Relaxed structures: Pm-3m LaAlO3(110) on R-3 BiI3(01-12)

6 cells of LaAlO3(110) on 2 of BiI3(01-12), with [001] along [2-1-10]; the film is strained by +2.7% and +0.1% in the plane and −0.3% along its normal. The learned potential PET-MAD placed the film on the substrate, for up to three pairs of terminations. DFT then relaxed up to 6 Å on each side of the interface, with the rest of the substrate held and the rest of the film rigid, and the same atoms of each slab alone.

The interface (42 Al, 16 Bi, 48 I, 42 La and 126 O atoms), relaxed in r2SCAN+rVV10:
274
Lattice="7.5586 0 0 0 16.4428 0 0 0 53.76" pbc="T T F"
I 2.525 1.09 6.771
I 1.182 5.063 6.833
I 2.525 9.312 6.771
I 1.182 13.285 6.833
Bi 0.171 7.525 7.841
Bi 0.171 15.746 7.841
I 6.288 2.27 8.556
I 6.288 10.491 8.556
I 5.057 6.265 8.705
I 5.057 14.486 8.705
Bi 3.922 0.82 9.508
Bi 3.922 9.041 9.508
I 2.535 3.412 10.445
I 2.535 11.634 10.445
I 1.255 7.405 10.539
I 1.255 15.626 10.539
I 6.306 4.607 12.312
I 6.306 12.829 12.312
I 5.023 0.389 12.373
I 5.023 8.61 12.373
Bi 3.779 3.075 13.244
Bi 3.779 11.297 13.244
I 2.496 5.751 14.137
I 2.496 13.972 14.137
I 1.283 1.54 14.212
I 1.283 9.762 14.212
Bi 0 4.216 15.105
Bi 0 12.437 15.105
I 5.032 2.684 16.038
I 6.315 6.902 15.976
I 5.032 10.905 16.038
I 6.315 15.124 15.976
I 1.244 3.863 17.921
I 2.527 8.082 17.859
I 1.244 12.085 17.921
I 2.527 16.303 17.859
Bi 0 6.55 18.792
Bi 0 14.771 18.792
I 6.276 1.004 19.685
I 6.276 9.225 19.685
I 5.062 5.015 19.759
I 5.062 13.236 19.759
Bi 3.779 7.69 20.652
Bi 3.779 15.912 20.652
I 2.535 2.156 21.524
I 2.535 10.377 21.524
I 1.252 6.159 21.585
I 1.252 14.38 21.585
I 6.202 11.529 23.413
I 4.984 15.448 23.39
I 4.704 7.479 23.678
I 5.855 3.401 23.842
I 0.763 0.362 24.343
Bi 3.702 10.337 24.332
Bi 3.531 1.491 24.415
I 2.526 13.12 25.188
I 2.246 3.821 26.159
I 1.09 9.521 26.405
Bi 7.504 12.244 26.605
Bi 7.274 2.332 26.713
I 4.132 16.432 27.11
I 6.383 5.14 27.349
I 4.854 10.54 27.263
I 0.19 15.549 27.638
O 0.195 12.59 28.63
O 0.145 2.274 28.85
O 0.133 7.844 29.104
O 3.879 7.782 29.084
O 3.9 13.338 29.142
O 3.906 2.524 29.169
La 2.035 3.472 30.037
O 2.016 6.008 30.017
La 5.782 8.793 29.984
La 2.042 8.861 29.952
La 5.771 14.344 30.027
La 2.107 14.407 30.039
O 2.041 0.654 30.101
Al 0.144 0.849 30.116
O 5.803 0.784 30.13
Al 3.914 0.933 30.107
La 5.782 3.43 30.123
O 2.067 11.463 30.109
Al 0.147 6.369 30.174
Al 3.874 6.356 30.197
Al 0.175 11.725 30.195
Al 3.911 11.819 30.198
O 5.81 11.777 30.23
O 5.777 6.274 30.269
O 3.967 15.635 31.11
O 3.928 4.718 31.22
O 3.998 10.195 31.236
O 0.101 4.797 31.27
O 0.083 10.254 31.287
O 0.275 13.112 31.346
O 0.101 15.806 31.302
O 0.187 2.101 31.451
O 3.771 7.441 31.636
O 0.267 7.474 31.613
O 3.877 1.924 31.654
O 3.807 12.902 31.656
La 2.009 0.715 32.74
La 5.822 0.708 32.727
O 5.801 3.446 32.732
Al 0.139 3.478 32.724
O 2.025 3.544 32.74
Al 0.144 8.936 32.745
Al 3.906 8.943 32.731
O 5.805 8.865 32.725
La 5.797 11.639 32.745
Al 0.151 14.446 32.7
Al 3.914 14.409 32.745
O 5.809 14.372 32.663
O 2.037 14.566 32.734
Al 3.907 3.451 32.762
La 2.008 6.18 32.791
La 5.807 6.217 32.771
O 2.027 9.086 32.787
La 2.023 11.626 32.764
O 0.11 4.866 34.033
O 3.939 4.909 34.004
O 0.082 10.347 34.034
O 3.962 10.411 33.99
O 0.164 13.07 34.044
O 0.093 15.809 34.043
O 3.966 15.89 33.961
O 0.152 2.117 34.082
O 0.159 7.63 34.15
O 3.894 2.204 34.183
O 3.894 7.676 34.17
O 3.901 13.176 34.182
Al 0.136 0.728 35.407
O 2.025 0.728 35.407
Al 3.915 0.728 35.407
O 5.805 0.728 35.407
La 2.025 3.468 35.407
La 5.805 3.468 35.407
Al 0.136 6.209 35.407
O 2.025 6.209 35.407
Al 3.915 6.209 35.407
O 5.805 6.209 35.407
La 2.025 8.949 35.407
La 5.805 8.949 35.407
Al 0.136 11.69 35.407
O 2.025 11.69 35.407
Al 3.915 11.69 35.407
O 5.805 11.69 35.407
La 2.025 14.43 35.407
La 5.805 14.43 35.407
O 0.136 2.098 36.737
O 3.915 2.098 36.737
O 0.136 4.838 36.737
O 3.915 4.838 36.737
O 0.136 7.579 36.737
O 3.915 7.579 36.737
O 0.136 10.319 36.737
O 3.915 10.319 36.737
O 0.136 13.06 36.737
O 3.915 13.06 36.737
O 0.136 15.8 36.737
O 3.915 15.8 36.737
La 2.025 0.728 38.067
La 5.805 0.728 38.067
Al 0.136 3.468 38.067
O 2.025 3.468 38.067
Al 3.915 3.468 38.067
O 5.805 3.468 38.067
La 2.025 6.209 38.067
La 5.805 6.209 38.067
Al 0.136 8.949 38.067
O 2.025 8.949 38.067
Al 3.915 8.949 38.067
O 5.805 8.949 38.067
La 2.025 11.69 38.067
La 5.805 11.69 38.067
Al 0.136 14.43 38.067
O 2.025 14.43 38.067
Al 3.915 14.43 38.067
O 5.805 14.43 38.067
O 0.136 2.098 39.398
O 3.915 2.098 39.398
O 0.136 4.838 39.398
O 3.915 4.838 39.398
O 0.136 7.579 39.398
O 3.915 7.579 39.398
O 0.136 10.319 39.398
O 3.915 10.319 39.398
O 0.136 13.06 39.398
O 3.915 13.06 39.398
O 0.136 15.8 39.398
O 3.915 15.8 39.398
Al 0.136 0.728 40.728
O 2.025 0.728 40.728
Al 3.915 0.728 40.728
O 5.805 0.728 40.728
La 2.025 3.468 40.728
La 5.805 3.468 40.728
Al 0.136 6.209 40.728
O 2.025 6.209 40.728
Al 3.915 6.209 40.728
O 5.805 6.209 40.728
La 2.025 8.949 40.728
La 5.805 8.949 40.728
Al 0.136 11.69 40.728
O 2.025 11.69 40.728
Al 3.915 11.69 40.728
O 5.805 11.69 40.728
La 2.025 14.43 40.728
La 5.805 14.43 40.728
O 0.137 2.175 41.978
O 3.916 2.175 41.978
O 0.137 7.656 41.978
O 3.916 7.656 41.978
O 0.137 13.137 41.978
O 3.916 13.137 41.978
O 0.137 4.896 42.114
O 3.917 4.896 42.114
O 0.137 10.376 42.114
O 3.917 10.376 42.114
O 0.137 15.857 42.114
O 3.917 15.857 42.114
La 2.023 0.684 43.375
La 5.802 0.684 43.375
Al 0.137 3.467 43.387
O 2.026 3.504 43.396
Al 3.916 3.467 43.387
O 5.805 3.504 43.396
La 2.023 6.165 43.375
La 5.802 6.165 43.375
Al 0.137 8.948 43.387
Al 3.916 8.948 43.387
O 2.026 8.985 43.396
O 5.805 8.985 43.396
La 2.023 11.646 43.375
La 5.802 11.646 43.375
Al 0.137 14.429 43.387
Al 3.916 14.429 43.387
O 2.026 14.466 43.396
O 5.805 14.466 43.396
O 0.138 1.985 44.528
O 3.917 1.985 44.528
O 0.138 7.466 44.528
O 3.917 7.466 44.528
O 0.138 12.947 44.528
O 3.917 12.947 44.528
O 0.137 4.788 44.875
O 3.916 4.788 44.875
O 0.137 10.269 44.875
O 3.916 10.269 44.875
O 0.137 15.75 44.875
O 3.916 15.75 44.875
Al 0.137 0.913 45.987
Al 3.916 0.913 45.987
Al 0.137 6.394 45.987
Al 3.916 6.394 45.987
Al 0.137 11.875 45.987
Al 3.916 11.875 45.987
O 2.025 0.622 46.138
O 5.805 0.622 46.138
La 2.025 3.403 46.091
La 5.805 3.403 46.091
O 2.025 6.103 46.138
O 5.805 6.103 46.138
La 2.025 8.884 46.091
La 5.805 8.884 46.091
O 2.025 11.584 46.138
O 5.805 11.584 46.138
La 2.025 14.364 46.091
La 5.805 14.364 46.091
O 0.135 2.436 47.043
O 3.914 2.436 47.043
O 0.135 7.917 47.043
O 3.914 7.917 47.043
O 0.135 13.398 47.043
O 3.914 13.398 47.043

The strained slab of Pm-3m LaAlO3(110) alone (42 Al, 42 La and 126 O atoms), relaxed in r2SCAN+rVV10:
210
Lattice="7.5586 0 0 0 16.4428 0 0 0 32" pbc="T T F"
O 0.132 2.444 7.022
O 3.909 2.444 7.022
O 0.132 7.925 7.022
O 3.909 7.925 7.022
O 0.132 13.406 7.022
O 3.909 13.406 7.022
O 2.02 0.632 7.931
O 5.799 0.643 7.936
O 2.02 6.112 7.931
O 5.799 6.125 7.937
O 2.02 11.594 7.931
O 5.799 11.605 7.937
La 2.02 3.44 7.955
La 5.8 3.435 7.952
La 2.02 8.921 7.955
La 5.8 8.916 7.952
La 2.02 14.401 7.955
La 5.8 14.398 7.952
Al 0.132 0.936 8.075
Al 3.908 0.936 8.075
Al 0.132 6.417 8.075
Al 3.908 6.417 8.075
Al 0.132 11.898 8.075
Al 3.908 11.898 8.075
O 0.128 4.8 9.17
O 3.913 4.8 9.17
O 0.128 10.281 9.17
O 3.912 10.281 9.17
O 0.128 15.762 9.17
O 3.912 15.762 9.17
O 0.136 1.997 9.536
O 3.904 1.996 9.536
O 0.137 7.478 9.536
O 3.903 7.477 9.536
O 0.137 12.959 9.536
O 3.903 12.958 9.536
La 2.019 0.706 10.685
La 5.798 0.706 10.682
Al 0.13 3.484 10.671
O 2.02 3.529 10.657
Al 3.91 3.484 10.671
O 5.799 3.518 10.655
La 2.019 6.186 10.685
La 5.799 6.187 10.682
Al 0.13 8.965 10.671
O 2.02 9.011 10.659
Al 3.909 8.965 10.671
O 5.799 8.998 10.654
La 2.019 11.667 10.685
La 5.799 11.668 10.682
Al 0.13 14.446 10.671
Al 3.909 14.446 10.671
O 2.02 14.491 10.658
O 5.799 14.479 10.654
O 0.128 4.919 11.94
O 3.912 4.919 11.94
O 0.127 10.4 11.94
O 3.913 10.4 11.94
O 0.127 15.881 11.94
O 3.913 15.881 11.94
O 0.132 2.197 12.084
O 3.908 2.197 12.084
O 0.132 7.678 12.084
O 3.908 7.678 12.084
O 0.132 13.159 12.084
O 3.908 13.159 12.084
Al 0.13 0.746 13.34
O 2.02 0.746 13.34
Al 3.91 0.746 13.34
O 5.799 0.746 13.34
La 2.02 3.486 13.34
La 5.799 3.486 13.34
Al 0.13 6.226 13.34
O 2.02 6.226 13.34
Al 3.91 6.226 13.34
O 5.799 6.226 13.34
La 2.02 8.967 13.34
La 5.799 8.967 13.34
Al 0.13 11.707 13.34
O 2.02 11.707 13.34
Al 3.91 11.707 13.34
O 5.799 11.707 13.34
La 2.02 14.448 13.34
La 5.799 14.448 13.34
O 0.13 2.116 14.67
O 3.91 2.116 14.67
O 0.13 4.856 14.67
O 3.91 4.856 14.67
O 0.13 7.597 14.67
O 3.91 7.597 14.67
O 0.13 10.337 14.67
O 3.91 10.337 14.67
O 0.13 13.078 14.67
O 3.91 13.078 14.67
O 0.13 15.818 14.67
O 3.91 15.818 14.67
La 2.02 0.746 16
La 5.799 0.746 16
Al 0.13 3.486 16
O 2.02 3.486 16
Al 3.91 3.486 16
O 5.799 3.486 16
La 2.02 6.226 16
La 5.799 6.226 16
Al 0.13 8.967 16
O 2.02 8.967 16
Al 3.91 8.967 16
O 5.799 8.967 16
La 2.02 11.707 16
La 5.799 11.707 16
Al 0.13 14.448 16
O 2.02 14.448 16
Al 3.91 14.448 16
O 5.799 14.448 16
O 0.13 2.116 17.33
O 3.91 2.116 17.33
O 0.13 4.856 17.33
O 3.91 4.856 17.33
O 0.13 7.597 17.33
O 3.91 7.597 17.33
O 0.13 10.337 17.33
O 3.91 10.337 17.33
O 0.13 13.078 17.33
O 3.91 13.078 17.33
O 0.13 15.818 17.33
O 3.91 15.818 17.33
Al 0.13 0.746 18.66
O 2.02 0.746 18.66
Al 3.91 0.746 18.66
O 5.799 0.746 18.66
La 2.02 3.486 18.66
La 5.799 3.486 18.66
Al 0.13 6.226 18.66
O 2.02 6.226 18.66
Al 3.91 6.226 18.66
O 5.799 6.226 18.66
La 2.02 8.967 18.66
La 5.799 8.967 18.66
Al 0.13 11.707 18.66
O 2.02 11.707 18.66
Al 3.91 11.707 18.66
O 5.799 11.707 18.66
La 2.02 14.448 18.66
La 5.799 14.448 18.66
O 0.132 2.193 19.911
O 3.911 2.193 19.911
O 0.132 7.674 19.911
O 3.911 7.674 19.911
O 0.132 13.155 19.911
O 3.911 13.155 19.911
O 0.132 4.913 20.047
O 3.911 4.913 20.047
O 0.132 10.394 20.047
O 3.911 10.394 20.047
O 0.132 15.875 20.047
O 3.911 15.875 20.047
La 2.018 0.702 21.308
La 5.797 0.702 21.308
Al 0.131 3.485 21.32
O 2.021 3.522 21.328
Al 3.91 3.485 21.32
O 5.8 3.522 21.328
La 2.018 6.183 21.308
La 5.797 6.183 21.308
Al 0.131 8.966 21.32
O 2.021 9.003 21.328
Al 3.91 8.966 21.32
O 5.8 9.003 21.328
La 2.018 11.664 21.308
La 5.797 11.664 21.308
Al 0.131 14.447 21.32
Al 3.91 14.447 21.32
O 2.021 14.483 21.328
O 5.8 14.483 21.328
O 0.133 2.003 22.461
O 3.912 2.003 22.461
O 0.133 7.484 22.461
O 3.912 7.484 22.461
O 0.133 12.965 22.461
O 3.912 12.965 22.461
O 0.132 4.806 22.808
O 3.911 4.806 22.808
O 0.132 10.287 22.808
O 3.911 10.287 22.808
O 0.132 15.768 22.808
O 3.911 15.768 22.808
Al 0.131 0.931 23.92
Al 3.91 0.931 23.92
Al 0.131 6.412 23.92
Al 3.91 6.412 23.92
Al 0.131 11.893 23.92
Al 3.91 11.893 23.92
La 2.02 3.421 24.023
La 5.799 3.421 24.023
La 2.02 8.902 24.023
La 5.799 8.902 24.023
La 2.02 14.382 24.023
La 5.799 14.382 24.023
O 2.02 0.639 24.071
O 5.799 0.639 24.071
O 2.02 6.12 24.071
O 5.799 6.12 24.071
O 2.02 11.601 24.071
O 5.799 11.601 24.071
O 0.13 2.454 24.976
O 3.909 2.454 24.976
O 0.13 7.935 24.976
O 3.909 7.935 24.976
O 0.13 13.416 24.976
O 3.909 13.416 24.976

The interface (42 Al, 16 Bi, 48 I, 42 La and 126 O atoms), relaxed in r2SCAN+rVV10:
274
Lattice="7.5586 0 0 0 16.4428 0 0 0 57.6" pbc="T T F"
I 6.321 8.171 7.12
I 6.321 16.393 7.12
I 2.477 1.123 9.046
I 2.477 9.345 9.046
Bi 7.331 8.011 9.772
Bi 7.331 16.232 9.772
I 6.257 2.282 10.824
I 6.257 10.503 10.824
I 5.002 6.264 10.929
I 5.002 14.485 10.929
Bi 3.611 0.644 11.881
Bi 3.611 8.866 11.881
I 2.523 3.406 12.693
I 2.523 11.627 12.693
I 1.212 7.41 12.778
I 1.212 15.631 12.778
I 5.023 0.389 14.636
I 6.306 4.607 14.575
I 5.023 8.61 14.636
I 6.306 12.829 14.575
Bi 3.779 3.075 15.508
Bi 3.779 11.297 15.508
I 2.496 5.751 16.401
I 2.496 13.972 16.401
I 1.283 1.54 16.475
I 1.283 9.762 16.475
Bi 0 4.216 17.368
Bi 0 12.437 17.368
I 6.315 6.902 18.239
I 6.315 15.124 18.239
I 5.032 2.684 18.301
I 5.032 10.905 18.301
I 2.527 8.082 20.122
I 2.527 16.303 20.122
I 1.244 3.863 20.184
I 1.244 12.085 20.184
Bi 0 6.55 21.055
Bi 0 14.771 21.055
I 6.276 1.004 21.948
I 6.276 9.225 21.948
I 5.062 5.015 22.023
I 5.062 13.236 22.023
Bi 3.779 7.69 22.916
Bi 3.779 15.912 22.916
I 2.535 2.156 23.787
I 1.252 6.159 23.848
I 2.535 10.377 23.787
I 1.252 14.38 23.848
I 6.376 11.532 25.521
I 4.957 15.563 25.709
I 4.995 7.324 25.772
I 6.177 3.504 26.029
Bi 3.814 1.868 26.632
Bi 3.984 10.105 26.571
I 0.959 0.271 27.034
I 2.553 12.779 27.117
I 1.382 8.547 27.78
I 2.417 4.25 27.973
Bi 0.234 11.149 28.371
Bi 0.096 2.3 28.889
I 4.958 0.933 29.406
I 5.161 9.883 29.421
I 1.284 0.471 30.781
I 1.635 11.936 30.801
O 2.007 3.53 32.526
O 5.787 3.484 32.51
O 5.761 8.956 32.53
O 2.006 8.913 32.555
O 2.023 14.53 32.565
O 5.755 14.454 32.555
La 3.882 2.457 33.437
La 0.12 2.517 33.502
O 0.102 5.239 33.486
O 3.898 5.311 33.457
La 3.882 7.949 33.533
La 0.105 7.966 33.508
O 3.889 10.777 33.468
La 3.88 13.429 33.512
La 0.103 13.482 33.481
O 3.901 16.314 33.477
Al 2.012 4.996 33.617
Al 5.768 4.981 33.61
Al 5.756 10.441 33.633
Al 2.001 10.451 33.598
O 0.088 10.596 33.605
Al 5.747 15.936 33.658
Al 2.024 15.974 33.672
O 0.085 16.061 33.68
O 1.967 1.134 34.696
O 5.807 1.126 34.708
O 1.98 6.589 34.709
O 5.796 6.58 34.724
O 1.963 12.081 34.69
O 5.799 12.073 34.699
O 5.745 3.896 35.048
O 2.024 3.908 35.06
O 2.081 9.381 35.07
O 5.677 9.361 35.074
O 2.116 14.871 35.097
O 5.641 14.852 35.091
O 0.108 2.435 36.195
Al 1.998 2.426 36.208
O 3.884 2.351 36.202
Al 5.773 2.421 36.199
La 0.103 5.193 36.222
La 3.889 5.189 36.237
O 3.882 7.787 36.237
O 0.107 7.922 36.172
Al 2.001 7.901 36.218
Al 5.768 7.895 36.221
La 0.105 10.671 36.205
La 3.878 10.684 36.236
O 3.881 13.248 36.246
O 0.104 13.428 36.161
Al 1.999 13.382 36.215
Al 5.766 13.376 36.215
La 0.098 16.144 36.225
La 3.889 16.173 36.259
O 1.974 0.987 37.479
O 5.796 0.994 37.485
O 1.96 6.463 37.481
O 5.809 6.468 37.488
O 1.946 11.944 37.477
O 5.821 11.948 37.481
O 2.013 3.712 37.623
O 5.759 3.719 37.614
O 2.008 9.188 37.626
O 5.763 9.189 37.626
O 2.007 14.665 37.635
O 5.762 14.673 37.629
La 0.106 2.42 38.884
La 3.885 2.42 38.884
O 0.106 5.16 38.884
Al 1.996 5.16 38.884
O 3.885 5.16 38.884
Al 5.775 5.16 38.884
La 0.106 7.901 38.884
La 3.885 7.901 38.884
O 0.106 10.642 38.884
Al 1.996 10.642 38.884
O 3.885 10.642 38.884
Al 5.775 10.642 38.884
La 0.106 13.382 38.884
La 3.885 13.382 38.884
O 0.106 16.122 38.884
Al 1.996 16.122 38.884
O 3.885 16.122 38.884
Al 5.775 16.122 38.884
O 1.996 1.05 40.214
O 5.775 1.05 40.214
O 1.996 3.79 40.214
O 5.775 3.79 40.214
O 1.996 6.531 40.214
O 5.775 6.531 40.214
O 1.996 9.271 40.214
O 5.775 9.271 40.214
O 1.996 12.012 40.214
O 5.775 12.012 40.214
O 1.996 14.752 40.214
O 5.775 14.752 40.214
O 0.106 2.42 41.544
Al 1.996 2.42 41.544
O 3.885 2.42 41.544
Al 5.775 2.42 41.544
La 0.106 5.16 41.544
La 3.885 5.16 41.544
O 0.106 7.901 41.544
Al 1.996 7.901 41.544
O 3.885 7.901 41.544
Al 5.775 7.901 41.544
La 0.106 10.642 41.544
La 3.885 10.642 41.544
O 0.106 13.382 41.544
Al 1.996 13.382 41.544
O 3.885 13.382 41.544
Al 5.775 13.382 41.544
La 0.106 16.122 41.544
La 3.885 16.122 41.544
O 1.996 1.05 42.874
O 5.775 1.05 42.874
O 1.996 3.79 42.874
O 5.775 3.79 42.874
O 1.996 6.531 42.874
O 5.775 6.531 42.874
O 1.996 9.271 42.874
O 5.775 9.271 42.874
O 1.996 12.012 42.874
O 5.775 12.012 42.874
O 1.996 14.752 42.874
O 5.775 14.752 42.874
La 0.106 2.42 44.204
La 3.885 2.42 44.204
O 0.106 5.16 44.204
Al 1.996 5.16 44.204
O 3.885 5.16 44.204
Al 5.775 5.16 44.204
La 0.106 7.901 44.204
La 3.885 7.901 44.204
O 0.106 10.642 44.204
Al 1.996 10.642 44.204
O 3.885 10.642 44.204
Al 5.775 10.642 44.204
La 0.106 13.382 44.204
La 3.885 13.382 44.204
O 0.106 16.122 44.204
Al 1.996 16.122 44.204
O 3.885 16.122 44.204
Al 5.775 16.122 44.204
O 1.997 3.713 45.455
O 5.776 3.713 45.455
O 1.997 9.194 45.455
O 5.776 9.194 45.455
O 1.997 14.675 45.455
O 5.776 14.675 45.455
O 1.997 0.993 45.59
O 5.776 0.993 45.59
O 1.997 6.474 45.59
O 5.776 6.474 45.59
O 1.997 11.955 45.59
O 5.776 11.955 45.59
O 0.107 2.384 46.872
Al 1.997 2.421 46.864
O 3.886 2.384 46.872
Al 5.776 2.421 46.864
La 0.104 5.204 46.851
La 3.883 5.204 46.851
O 0.107 7.865 46.872
Al 1.997 7.902 46.864
O 3.886 7.865 46.872
Al 5.776 7.902 46.864
La 0.104 10.685 46.851
La 3.883 10.685 46.851
O 0.107 13.346 46.872
O 3.886 13.346 46.872
Al 1.997 13.383 46.864
Al 5.776 13.383 46.864
La 0.104 16.166 46.851
La 3.883 16.166 46.851
O 1.998 3.903 48.005
O 5.777 3.903 48.005
O 1.998 9.384 48.005
O 5.777 9.384 48.005
O 1.998 14.865 48.005
O 5.777 14.865 48.005
O 1.997 1.1 48.352
O 5.776 1.1 48.352
O 1.997 6.581 48.352
O 5.776 6.581 48.352
O 1.997 12.062 48.352
O 5.776 12.062 48.352
Al 1.996 4.975 49.464
Al 5.776 4.975 49.464
Al 1.996 10.456 49.464
Al 5.776 10.456 49.464
Al 1.996 15.937 49.464
Al 5.776 15.937 49.464
La 0.106 2.486 49.567
La 3.885 2.486 49.567
O 0.106 5.267 49.614
O 3.885 5.267 49.614
La 0.106 7.966 49.567
La 3.885 7.966 49.567
O 0.106 10.748 49.614
O 3.885 10.748 49.614
La 0.106 13.447 49.567
La 3.885 13.447 49.567
O 0.106 16.228 49.614
O 3.885 16.228 49.614
O 1.995 3.452 50.52
O 5.774 3.452 50.52
O 1.995 8.933 50.52
O 5.774 8.933 50.52
O 1.995 14.414 50.52
O 5.774 14.414 50.52
